Relaxed structures from a DFT study of Li on Mg's site next to a vacancy of Mg in MgO (Fm-3m)

They can include metastable forms and reference structures, such as a clean host or a free molecule. Learned potentials proposed many of the starting structures, and made any amorphous part.

A periodic cell (LiMg78O80, net moment 1 μB), relaxed in HSE06:
159
Lattice="4.2019 8.4039 -8.4039 8.4039 8.4039 4.2019 8.4039 -8.4039 4.2019" pbc="T T T"
O 6.289 6.352 -6.362
Mg 4.199 6.305 -6.333
Mg 6.258 8.404 -6.154
O 8.404 2.11 -4.209
Mg 10.532 2.1 -4.202
O 12.598 2.192 -4.196
Mg 4.191 4.198 -4.195
O 6.303 4.215 -4.211
Mg 8.402 4.204 -4.207
O 10.487 4.217 -4.211
Mg 12.59 4.246 -4.189
O 4.214 6.31 -4.201
Mg 6.296 6.291 -4.188
O 8.384 6.313 -4.226
Mg 10.491 6.306 -4.211
O 12.594 6.321 -4.204
O 6.3 8.404 -4.172
Mg 8.401 8.404 -4.207
O 10.483 8.404 -4.229
Mg 12.603 8.404 -4.201
O 8.384 10.496 -4.226
Mg 10.491 10.503 -4.211
O 12.594 10.488 -4.204
O 10.487 12.592 -4.211
Mg 12.59 12.563 -4.189
O 12.598 14.618 -4.196
Li 12.348 -0.001 -3.949
O 14.693 2.053 -2.16
O 8.411 0.001 -2.103
Mg 10.501 0 -2.105
O 12.62 0 -2.069
Mg 4.131 2.052 -2.101
O 6.317 2.119 -2.095
Mg 8.408 2.109 -2.107
O 10.506 2.096 -2.109
Mg 12.603 2.1 -2.131
O 2.101 2.304 -2.099
O 4.226 4.237 -2.092
Mg 6.297 4.2 -2.096
O 8.401 4.216 -2.096
Mg 10.507 4.212 -2.094
O 12.606 4.215 -2.091
Mg 14.693 4.216 -2.103
O 6.322 6.316 -2.082
Mg 8.416 6.295 -2.111
O 10.491 6.297 -2.118
Mg 12.588 6.317 -2.082
O 14.699 6.308 -2.09
Mg 16.785 6.293 -2.091
Mg 6.31 8.404 -2.094
O 8.393 8.404 -2.143
Mg 10.525 8.404 -2.126
O 12.605 8.404 -2.112
Mg 14.678 8.404 -2.078
O 16.772 8.404 -2.1
Mg 8.416 10.514 -2.111
O 10.491 10.512 -2.118
Mg 12.588 10.492 -2.082
O 14.699 10.5 -2.09
Mg 16.785 10.515 -2.091
Mg 10.507 12.596 -2.094
O 12.606 12.594 -2.091
Mg 14.693 12.593 -2.103
Mg 4.349 0.001 -0.077
Mg 2.049 2.206 -0.083
Mg 8.483 8.404 -0.145
O 10.483 8.404 -0.121
O 10.502 -4.173 -0.017
Mg 6.317 -2.11 -0.016
O 8.41 -2.095 -0.005
Mg 10.513 -2.095 -0.012
O 6.345 0.001 0.01
Mg 8.416 0.001 -0.005
O 10.509 0.001 0.001
Mg 12.59 0.001 0.015
O 4.153 2.062 -0.011
Mg 6.317 2.111 -0.016
O 8.41 2.096 -0.005
Mg 10.513 2.096 -0.013
O 12.618 2.095 0.001
Mg 14.7 2.114 0.014
Mg 4.202 4.217 -0.01
O 6.305 4.207 0.013
Mg 8.42 4.194 0.004
O 10.502 4.174 -0.017
Mg 12.595 4.207 0.007
O 14.707 4.19 -0.01
Mg 16.805 4.201 -0.005
Mg 6.33 6.313 0.026
O 12.598 6.305 0.011
Mg 14.689 6.309 0.014
O 16.808 6.295 -0.007
Mg 18.935 6.305 0
O 14.713 8.404 -0.001
Mg 16.789 8.404 0.016
O 18.873 8.404 -0.02
O 12.598 10.504 0.011
Mg 14.689 10.5 0.014
O 8.414 6.346 0.054
Mg 10.507 6.354 0.074
Mg 12.534 8.404 0.076
Mg 10.507 10.455 0.074
O 4.127 0 2.025
Mg 6.302 -4.187 2.103
O 8.384 -4.146 2.098
Mg 10.524 -4.131 2.086
Mg 4.177 -2.092 2.07
O 6.28 -2.084 2.084
Mg 8.399 -2.083 2.096
O 10.515 -2.075 2.103
Mg 12.623 -2.093 2.111
Mg 6.308 0.001 2.092
O 8.405 0.001 2.101
Mg 10.505 0.001 2.105
O 12.626 0.001 2.121
Mg 4.177 2.093 2.07
O 6.28 2.085 2.084
Mg 8.399 2.084 2.096
O 10.515 2.076 2.103
Mg 12.623 2.094 2.111
O 14.726 2.089 2.12
O 8.384 4.147 2.098
Mg 10.524 4.132 2.086
O 4.2 4.202 2.09
Mg 6.302 4.188 2.103
O 12.629 4.168 2.11
Mg 14.701 4.205 2.106
O 16.805 4.189 2.106
O 10.505 6.101 2.103
O 14.72 6.286 2.107
Mg 16.812 6.296 2.095
O 18.91 6.309 2.093
O 6.356 6.351 2.114
Mg 12.535 6.353 2.101
O 12.728 8.404 2.125
Mg 14.731 8.404 2.081
Mg 8.486 6.2 2.155
O 9.07 8.404 2.61
O 9.999 8.404 3.539
Mg 10.453 6.199 4.119
O 10.51 -4.145 4.22
Mg 10.5 -2.082 4.215
O 12.625 -2.08 4.221
O 10.505 0.001 4.205
Mg 12.592 0.001 4.208
Mg 10.5 2.083 4.215
O 12.625 2.081 4.221
Mg 14.734 2.092 4.228
O 10.51 4.146 4.22
Mg 12.606 4.188 4.191
O 14.709 4.197 4.215
Mg 16.823 4.21 4.206
O 12.557 6.343 4.191
O 14.782 0.001 4.273
O 16.818 2.059 4.256
Mg 14.551 0.001 6.343
O 14.76 2.054 6.316
O 12.604 4.203 6.292
Mg 16.89 2.205 6.357

A periodic cell (LiMg78O80, charge -1, net moment 2 μB), relaxed in HSE06:
159
Lattice="4.2019 8.4039 -8.4039 8.4039 8.4039 4.2019 8.4039 -8.4039 4.2019" pbc="T T T"
Mg 4.196 8.345 -8.341
O 6.436 6.293 -6.301
Mg 6.236 8.34 -6.301
Mg 8.398 10.496 -6.297
Mg 6.24 6.3 -4.266
O 8.4 2.099 -4.203
Mg 10.517 2.102 -4.206
O 6.298 4.201 -4.203
Mg 8.404 4.213 -4.202
O 10.506 4.205 -4.203
Mg 4.171 4.254 -4.188
O 8.422 6.302 -4.192
Mg 10.505 6.303 -4.202
O 12.605 6.301 -4.198
O 6.296 8.399 -4.205
Mg 8.395 8.399 -4.21
O 10.513 8.401 -4.204
O 8.404 10.505 -4.197
Mg 10.504 10.537 -4.178
O 12.604 10.518 -4.177
O 10.508 12.61 -4.247
Mg 12.573 12.659 -4.215
O 4.185 6.287 -4.09
Mg 6.289 0.006 -2.101
O 8.423 -0.033 -2.105
Mg 10.571 0.045 -2.102
O 12.594 0.136 -2.101
O 2.103 2.095 -2.098
Mg 4.191 2.104 -2.098
O 6.304 2.094 -2.107
Mg 8.405 2.103 -2.106
O 10.487 2.125 -2.104
Mg 12.616 2.126 -2.1
O 14.718 2.115 -2.099
O 4.204 4.186 -2.077
Mg 6.296 4.211 -2.107
O 8.398 4.201 -2.103
Mg 10.499 4.206 -2.102
O 12.605 4.211 -2.1
Mg 14.717 4.197 -2.095
O 6.304 6.302 -2.092
Mg 8.388 6.305 -2.113
O 10.504 6.3 -2.099
Mg 12.603 6.294 -2.1
O 14.712 6.303 -2.095
O 8.397 8.403 -2.104
Mg 10.485 8.391 -2.104
O 12.611 8.373 -2.098
Mg 14.713 8.396 -2.097
O 16.801 8.409 -2.096
Mg 12.569 10.392 -2.1
Mg 8.422 10.525 -2.105
O 10.518 10.457 -2.101
O 14.673 10.525 -2.098
Li 10.437 12.537 -2.102
O 12.657 12.586 -2.101
Mg 14.749 12.674 -2.1
Mg 12.6 -0.059 -0.064
O 10.509 -4.198 0.045
Mg 6.293 -2.104 0.003
O 8.42 -2.101 -0.028
Mg 10.558 -2.131 0.012
O 2.093 -0.007 0.003
Mg 4.187 -0.009 0.012
O 6.311 -0.004 -0.008
Mg 8.421 -0.008 -0.009
O 10.504 -0.002 -0.001
Mg 2.09 2.088 0.012
O 4.202 2.093 0.002
Mg 6.301 2.096 -0.001
O 8.404 2.092 -0.01
Mg 10.513 2.102 0.002
O 12.601 2.119 0.013
Mg 14.699 2.093 -0.007
Mg 4.2 4.194 0.005
O 6.302 4.197 -0.004
Mg 8.402 4.198 -0.007
O 10.502 4.204 -0.003
Mg 12.602 4.2 0.006
O 14.703 4.208 -0.001
Mg 16.84 4.2 0.024
Mg 6.301 6.306 -0.005
O 8.402 6.303 -0.01
Mg 10.5 6.303 0
O 12.603 6.301 0.001
Mg 14.694 6.296 -0.005
O 16.82 6.304 0.022
Mg 18.96 6.274 -0.014
Mg 8.403 8.412 -0.007
O 10.506 8.401 -0.001
Mg 12.594 8.393 0.011
O 14.704 8.404 0
Mg 16.823 8.398 0.006
O 18.907 8.402 0
Mg 10.504 10.537 -0.023
O 12.604 10.517 -0.024
Mg 14.698 10.52 -0.006
Mg 6.313 -4.207 2.094
O 8.401 -4.198 2.098
Mg 10.503 -4.206 2.108
Mg 4.225 -2.089 2.103
O 6.318 -2.099 2.095
Mg 8.412 -2.106 2.096
O 10.49 -2.095 2.126
Mg 12.606 -2.097 2.125
O 4.219 0.011 2.102
Mg 6.305 0.01 2.103
O 8.407 0.002 2.1
Mg 10.513 0 2.098
O 12.6 0.008 2.114
Mg 14.697 -0.004 2.088
O 6.309 2.097 2.097
Mg 8.401 2.106 2.099
O 10.496 2.102 2.106
Mg 12.601 2.091 2.094
O 14.702 2.097 2.1
Mg 6.301 4.199 2.095
O 8.406 4.188 2.075
Mg 10.497 4.21 2.107
O 12.599 4.2 2.105
Mg 14.691 4.184 2.099
O 16.759 4.216 2.099
O 6.288 6.309 2.076
Mg 8.405 6.308 2.075
O 10.508 6.303 2.091
Mg 12.584 6.303 2.114
O 14.678 6.309 2.096
Mg 16.696 6.267 2.098
O 18.889 6.358 2.1
O 8.401 8.411 2.087
Mg 10.489 8.4 2.109
O 12.601 8.411 2.098
O 8.385 6.288 4.09
O 8.402 -6.285 4.19
Mg 8.405 -4.204 4.198
O 10.504 -4.201 4.208
Mg 10.503 -2.102 4.206
O 12.6 -2.098 4.209
Mg 8.401 -0.01 4.193
O 10.498 0.007 4.213
Mg 12.605 0.008 4.203
O 14.703 0.006 4.201
Mg 10.495 2.118 4.209
O 12.599 2.105 4.209
Mg 14.71 2.104 4.197
O 16.809 2.105 4.196
O 10.498 4.203 4.205
Mg 12.602 4.211 4.202
O 14.706 4.204 4.201
Mg 16.843 4.202 4.175
O 12.619 6.303 4.192
Mg 10.44 6.3 4.269
O 12.605 -4.2 6.302
Mg 12.615 -2.106 6.305
Mg 14.718 -0.001 6.305
Mg 12.61 2.106 6.305
O 14.708 2.098 6.3
Mg 16.814 2.094 6.306
O 12.63 4.187 6.304

A periodic cell (LiMg78O80, charge -2, net moment 1 μB), relaxed in HSE06:
159
Lattice="4.2019 8.4039 -8.4039 8.4039 8.4039 4.2019 8.4039 -8.4039 4.2019" pbc="T T T"
Mg 4.199 8.344 -8.344
O 6.44 6.308 -6.301
Mg 6.239 8.341 -6.301
Mg 8.401 10.499 -6.296
Mg 4.161 4.271 -4.309
Mg 6.229 6.3 -4.271
O 8.406 2.096 -4.195
Mg 10.514 2.105 -4.208
O 6.301 4.203 -4.198
Mg 8.39 4.214 -4.214
O 10.506 4.207 -4.203
O 8.421 6.303 -4.19
Mg 10.503 6.305 -4.203
O 12.604 6.303 -4.198
O 6.298 8.405 -4.204
Mg 8.396 8.399 -4.209
O 10.508 8.394 -4.209
O 8.402 10.504 -4.201
Mg 10.514 10.534 -4.172
O 10.5 12.612 -4.248
O 4.184 6.309 -4.071
Mg 12.564 12.675 -4.092
O 8.437 -0.042 -2.103
Mg 10.589 0.055 -2.101
O 12.603 0.151 -2.101
O 2.099 2.096 -2.095
Mg 4.193 2.111 -2.112
O 6.313 2.089 -2.103
Mg 8.406 2.107 -2.107
O 10.49 2.131 -2.102
Mg 12.621 2.133 -2.1
O 14.721 2.121 -2.1
O 4.203 4.188 -2.074
Mg 6.283 4.211 -2.119
O 8.398 4.203 -2.104
Mg 10.497 4.21 -2.104
O 12.605 4.215 -2.101
Mg 14.719 4.201 -2.094
O 6.306 6.304 -2.088
Mg 8.386 6.306 -2.114
O 10.504 6.301 -2.099
Mg 12.604 6.305 -2.1
O 14.712 6.303 -2.096
O 8.391 8.398 -2.104
Mg 10.495 8.401 -2.103
O 12.612 8.386 -2.098
Mg 14.709 8.408 -2.097
O 16.812 8.399 -2.095
O 10.49 10.433 -2.101
Mg 8.428 10.53 -2.105
Mg 12.58 10.502 -2.099
O 14.722 10.481 -2.096
Mg 16.798 10.514 -2.098
Li 10.594 12.506 -2.1
O 12.626 12.475 -2.099
Mg 14.636 12.673 -2.099
Mg 12.603 -0.06 -0.06
O 10.5 -4.195 0.046
Mg 6.293 -2.107 0.004
O 8.414 -2.103 -0.021
Mg 10.563 -2.128 0.009
O 2.095 -0.001 0.002
Mg 4.187 -0.009 0.011
O 6.313 -0.005 -0.009
Mg 8.423 -0.011 -0.007
O 10.506 0.005 0
Mg 2.093 2.091 0.008
O 4.203 2.094 0
Mg 6.303 2.097 -0.002
O 8.406 2.092 -0.011
Mg 10.512 2.105 0.006
O 12.601 2.124 0.013
Mg 14.701 2.095 -0.005
Mg 4.202 4.194 0.002
O 6.302 4.196 -0.005
Mg 8.399 4.199 -0.005
O 10.502 4.206 -0.004
Mg 12.6 4.204 0.008
O 14.699 4.208 -0.003
Mg 16.847 4.198 0.034
Mg 6.301 6.305 -0.005
O 8.402 6.303 -0.01
Mg 10.5 6.305 0.001
O 12.604 6.302 0
Mg 14.698 6.298 -0.003
O 16.818 6.301 0.017
Mg 18.966 6.276 -0.01
Mg 8.405 8.413 -0.008
O 10.502 8.395 0.003
Mg 12.596 8.406 0.004
O 14.713 8.394 0.009
Mg 16.825 8.395 0.006
O 18.91 8.409 -0.001
Mg 10.514 10.535 -0.03
O 12.605 10.482 0.015
Mg 14.69 10.518 -0.014
O 4.22 -4.215 2.105
Mg 6.307 -4.206 2.093
O 8.399 -4.198 2.1
Mg 10.515 -4.205 2.097
Mg 4.214 -2.099 2.103
O 6.315 -2.1 2.095
Mg 8.412 -2.106 2.095
O 10.487 -2.095 2.127
Mg 12.607 -2.105 2.118
O 4.221 0.014 2.1
Mg 6.306 0.009 2.103
O 8.407 -0.005 2.093
Mg 10.513 0 2.1
O 12.601 0.013 2.12
Mg 14.696 -0.004 2.089
O 6.305 2.097 2.093
Mg 8.401 2.113 2.113
O 10.5 2.102 2.104
Mg 12.598 2.093 2.099
O 14.698 2.095 2.1
Mg 6.314 4.199 2.105
O 8.404 4.191 2.071
Mg 10.483 4.211 2.121
O 12.596 4.202 2.106
Mg 14.687 4.182 2.102
O 16.735 4.204 2.099
Mg 16.713 6.242 2.099
O 6.288 6.309 2.074
Mg 8.405 6.3 2.083
O 10.511 6.304 2.089
Mg 12.583 6.303 2.117
O 14.681 6.307 2.098
O 18.853 6.396 2.101
O 8.401 8.418 2.082
Mg 10.49 8.4 2.107
O 12.602 8.403 2.106
Mg 14.693 8.404 2.1
O 8.385 6.309 4.072
O 8.402 -6.28 4.189
Mg 8.406 -4.2 4.195
O 10.503 -4.199 4.208
Mg 10.504 -2.1 4.205
O 12.601 -2.099 4.209
Mg 8.401 0.004 4.201
O 10.504 -0.002 4.208
Mg 12.604 0.008 4.205
O 14.703 0.006 4.201
O 8.401 2.079 4.189
Mg 10.486 2.117 4.219
O 12.602 2.105 4.205
Mg 14.707 2.105 4.198
O 16.805 2.104 4.199
O 10.5 4.205 4.203
Mg 12.588 4.211 4.216
O 14.701 4.203 4.204
Mg 16.847 4.199 4.166
O 12.62 6.304 4.193
Mg 10.429 6.3 4.275
O 12.606 -4.199 6.3
Mg 12.617 -2.106 6.307
Mg 14.719 -0.001 6.305
O 14.706 2.1 6.301
Mg 16.815 2.098 6.303

A periodic cell (LiMg78O80, net moment 1 μB), relaxed in DD-r2SCAN (33.3% exact exchange):
159
Lattice="4.1658 8.3316 -8.3316 8.3316 8.3316 4.1658 8.3316 -8.3316 4.1658" pbc="T T T"
Mg 4.163 6.251 -6.278
O 6.237 6.296 -6.307
Mg 6.206 8.332 -6.103
O 8.333 2.091 -4.173
Mg 10.441 2.081 -4.165
O 12.491 2.167 -4.161
Mg 4.157 4.161 -4.159
O 6.251 4.178 -4.175
Mg 8.33 4.167 -4.17
O 10.399 4.179 -4.175
Mg 12.484 4.208 -4.154
Mg 6.243 6.237 -4.152
O 4.178 6.255 -4.165
O 8.314 6.258 -4.19
Mg 10.403 6.251 -4.175
O 12.487 6.266 -4.168
Mg 8.33 8.332 -4.172
O 10.395 8.332 -4.192
Mg 12.496 8.332 -4.165
O 8.314 10.406 -4.19
Mg 10.403 10.412 -4.175
O 12.487 10.398 -4.168
O 10.399 12.485 -4.175
Mg 12.484 12.456 -4.154
O 12.491 14.496 -4.161
O 6.248 8.332 -4.136
Li 12.244 0 -3.915
O 8.339 0 -2.085
Mg 10.413 0 -2.087
O 12.513 0 -2.05
Mg 4.098 2.035 -2.085
O 14.569 2.036 -2.141
O 6.263 2.1 -2.078
Mg 8.337 2.09 -2.089
O 10.416 2.077 -2.091
Mg 12.495 2.081 -2.112
O 2.084 2.28 -2.081
O 4.189 4.198 -2.075
Mg 6.244 4.163 -2.079
O 8.33 4.178 -2.078
Mg 10.418 4.175 -2.077
O 12.499 4.177 -2.074
Mg 14.568 4.178 -2.086
Mg 8.345 6.241 -2.093
O 10.403 6.242 -2.099
Mg 16.643 6.239 -2.073
O 6.268 6.26 -2.065
Mg 12.481 6.262 -2.065
O 14.574 6.253 -2.074
Mg 6.257 8.332 -2.076
O 8.322 8.332 -2.124
Mg 10.435 8.332 -2.109
O 12.498 8.332 -2.094
Mg 14.553 8.332 -2.062
O 16.629 8.332 -2.082
Mg 8.345 10.423 -2.093
O 10.403 10.421 -2.1
Mg 12.481 10.402 -2.065
O 14.574 10.41 -2.074
Mg 16.643 10.424 -2.073
Mg 10.418 12.488 -2.077
O 12.499 12.487 -2.074
Mg 14.568 12.485 -2.086
Mg 4.31 0 -0.078
Mg 2.034 2.184 -0.083
Mg 8.412 8.332 -0.141
O 10.394 8.332 -0.119
O 10.413 -4.139 -0.016
Mg 6.263 -2.092 -0.016
O 8.338 -2.078 -0.005
Mg 10.423 -2.077 -0.012
O 6.291 0 0.009
Mg 8.344 0 -0.005
O 10.419 0 0.001
Mg 12.483 0 0.016
O 4.119 2.045 -0.011
Mg 6.263 2.092 -0.016
O 8.338 2.078 -0.005
Mg 10.423 2.078 -0.012
O 12.51 2.077 0.001
Mg 14.575 2.095 0.013
O 10.413 4.139 -0.016
Mg 4.167 4.179 -0.011
O 6.252 4.171 0.012
Mg 8.348 4.159 0.004
Mg 12.488 4.171 0.006
O 14.582 4.154 -0.01
Mg 16.662 4.165 -0.004
O 12.492 6.249 0.009
O 16.665 6.241 -0.007
Mg 6.276 6.257 0.024
Mg 14.564 6.254 0.013
Mg 18.773 6.251 0.001
O 14.587 8.332 -0.001
Mg 16.645 8.332 0.015
O 18.711 8.332 -0.02
O 12.492 10.414 0.009
Mg 14.564 10.409 0.013
O 8.342 6.29 0.052
Mg 10.419 6.299 0.071
Mg 12.428 8.332 0.073
Mg 10.419 10.365 0.071
O 4.094 0 2.008
Mg 6.249 -4.153 2.085
O 8.314 -4.113 2.08
Mg 10.434 -4.097 2.068
Mg 4.144 -2.076 2.053
O 6.228 -2.067 2.067
Mg 8.328 -2.066 2.078
O 10.425 -2.058 2.084
Mg 12.514 -2.076 2.092
Mg 6.254 0 2.074
O 8.333 0 2.083
Mg 10.416 0 2.086
O 12.518 0 2.102
Mg 4.144 2.076 2.053
O 6.228 2.068 2.067
Mg 8.328 2.066 2.078
O 10.425 2.058 2.084
Mg 12.514 2.076 2.092
O 14.599 2.071 2.101
O 8.314 4.113 2.08
Mg 10.434 4.097 2.068
O 12.521 4.134 2.091
O 4.165 4.165 2.072
Mg 6.249 4.153 2.085
Mg 14.576 4.169 2.087
O 16.661 4.153 2.088
Mg 8.414 6.148 2.135
O 10.416 6.052 2.084
O 14.594 6.232 2.088
Mg 16.668 6.242 2.077
O 6.302 6.296 2.095
Mg 12.43 6.297 2.08
O 18.748 6.254 2.075
O 12.618 8.332 2.106
Mg 14.605 8.332 2.063
O 8.997 8.332 2.586
O 9.916 8.332 3.505
Mg 10.365 6.148 4.083
O 10.42 -4.112 4.182
Mg 10.411 -2.065 4.177
O 12.517 -2.064 4.183
O 10.415 0 4.169
Mg 12.486 0 4.171
O 14.654 0 4.235
O 16.673 2.042 4.218
Mg 10.411 2.065 4.178
O 12.517 2.064 4.183
Mg 14.607 2.075 4.19
O 10.42 4.112 4.182
Mg 12.498 4.153 4.155
O 14.583 4.161 4.177
Mg 16.679 4.173 4.169
O 12.451 6.287 4.155
O 12.497 4.167 6.237
Mg 14.429 0 6.288
O 14.633 2.036 6.261
Mg 16.746 2.184 6.3

A periodic cell (LiMg78O80, charge -1, net moment 2 μB), relaxed in DD-r2SCAN (33.3% exact exchange):
159
Lattice="4.1658 8.3316 -8.3316 8.3316 8.3316 4.1658 8.3316 -8.3316 4.1658" pbc="T T T"
Mg 4.162 8.271 -8.269
O 6.379 6.237 -6.247
Mg 6.183 8.267 -6.246
Mg 8.326 10.406 -6.242
O 8.329 2.081 -4.167
Mg 10.427 2.085 -4.17
O 6.244 4.165 -4.167
Mg 8.333 4.177 -4.165
O 10.417 4.169 -4.167
Mg 6.185 6.247 -4.227
O 8.35 6.248 -4.156
Mg 10.415 6.249 -4.165
O 12.498 6.248 -4.162
O 6.243 8.328 -4.167
Mg 8.324 8.328 -4.173
O 10.424 8.33 -4.167
O 8.334 10.416 -4.16
O 10.419 12.502 -4.212
Mg 4.136 4.22 -4.139
O 4.149 6.234 -4.05
Mg 10.415 10.447 -4.142
O 12.497 10.43 -4.139
Mg 6.237 0.007 -2.082
O 8.352 -0.032 -2.086
Mg 10.479 0.052 -2.083
O 12.484 0.132 -2.083
O 2.086 2.078 -2.079
Mg 4.157 2.086 -2.079
O 6.25 2.077 -2.088
Mg 8.333 2.084 -2.087
O 10.398 2.108 -2.085
Mg 12.509 2.106 -2.082
O 14.592 2.096 -2.08
O 4.169 4.151 -2.056
Mg 6.244 4.175 -2.087
O 8.327 4.165 -2.085
Mg 10.41 4.17 -2.084
O 12.498 4.175 -2.082
Mg 14.591 4.161 -2.076
O 6.253 6.249 -2.072
O 10.414 6.246 -2.081
Mg 12.496 6.24 -2.082
O 14.587 6.249 -2.076
Mg 8.317 6.251 -2.094
Mg 6.241 8.329 -2.095
O 8.327 8.333 -2.085
Mg 10.395 8.32 -2.085
O 12.504 8.301 -2.08
Mg 14.589 8.326 -2.079
O 16.659 8.337 -2.077
Mg 12.465 10.296 -2.082
Mg 8.352 10.436 -2.087
O 10.432 10.37 -2.083
O 14.548 10.436 -2.08
Li 10.343 12.425 -2.084
O 12.538 12.496 -2.082
Mg 14.63 12.563 -2.081
Mg 12.494 -0.061 -0.062
O 10.42 -4.161 0.047
Mg 6.24 -2.085 0.005
O 8.35 -2.082 -0.029
Mg 10.47 -2.112 0.025
O 2.077 -0.006 0.003
Mg 4.152 -0.008 0.013
O 6.257 -0.004 -0.007
Mg 8.349 -0.007 -0.008
O 10.414 -0.003 -0.002
Mg 2.073 2.069 0.012
O 4.167 2.076 0.003
Mg 6.248 2.078 0
O 8.333 2.075 -0.009
Mg 10.424 2.084 0.002
O 12.493 2.1 0.013
Mg 14.574 2.075 -0.006
Mg 4.164 4.159 0.006
O 6.249 4.161 -0.003
Mg 8.331 4.163 -0.007
O 10.413 4.168 -0.003
Mg 12.495 4.164 0.005
O 14.578 4.172 0
Mg 16.696 4.165 0.023
Mg 10.412 6.249 0
O 12.496 6.248 0
Mg 14.569 6.243 -0.006
Mg 18.8 6.22 -0.026
Mg 6.249 6.253 -0.005
O 8.332 6.25 -0.01
O 16.679 6.25 0.025
Mg 8.333 8.341 -0.007
O 10.418 8.33 -0.001
Mg 12.488 8.322 0.012
O 14.579 8.332 0.001
Mg 16.679 8.327 0.007
O 18.745 8.329 0.001
Mg 10.415 10.447 -0.022
O 12.498 10.429 -0.025
Mg 14.573 10.43 -0.006
O 4.191 -4.18 2.085
Mg 6.26 -4.17 2.077
O 8.33 -4.162 2.082
Mg 10.413 -4.17 2.093
Mg 4.188 -2.07 2.086
O 6.265 -2.08 2.078
Mg 8.34 -2.087 2.079
O 10.401 -2.077 2.111
Mg 12.501 -2.076 2.108
O 4.183 0.011 2.084
Mg 6.251 0.01 2.085
O 8.336 0.002 2.083
Mg 10.424 0.001 2.081
O 12.492 0.01 2.098
O 6.256 2.08 2.079
Mg 8.33 2.087 2.081
O 10.407 2.084 2.088
Mg 12.494 2.073 2.077
O 14.577 2.08 2.083
Mg 14.566 4.149 2.081
Mg 6.248 4.162 2.075
O 8.335 4.152 2.056
Mg 10.41 4.175 2.088
O 12.492 4.164 2.087
O 16.619 4.184 2.081
O 10.42 6.249 2.072
Mg 12.477 6.249 2.096
Mg 16.546 6.217 2.081
O 6.236 6.255 2.057
Mg 8.336 6.256 2.058
O 14.55 6.255 2.079
O 18.745 6.292 2.083
O 8.33 8.341 2.069
Mg 10.401 8.329 2.091
O 12.494 8.339 2.081
Mg 8.301 4.221 4.141
Mg 16.699 4.167 4.14
O 8.314 6.234 4.051
O 8.331 -6.232 4.155
Mg 8.334 -4.167 4.163
O 10.414 -4.165 4.173
Mg 10.414 -2.083 4.171
O 12.493 -2.079 4.174
Mg 8.33 -0.009 4.157
O 10.409 0.008 4.177
Mg 12.498 0.008 4.168
O 14.578 0.007 4.165
Mg 10.406 2.101 4.173
O 12.492 2.088 4.173
Mg 14.585 2.087 4.162
O 16.666 2.088 4.16
O 10.407 4.167 4.17
Mg 12.495 4.175 4.166
O 14.582 4.169 4.165
Mg 10.348 6.246 4.231
O 12.511 6.249 4.158
O 12.498 -4.163 6.248
O 14.582 2.081 6.247
Mg 12.506 -2.086 6.252
Mg 14.593 0.001 6.25
Mg 12.502 2.088 6.251
Mg 16.67 2.077 6.252
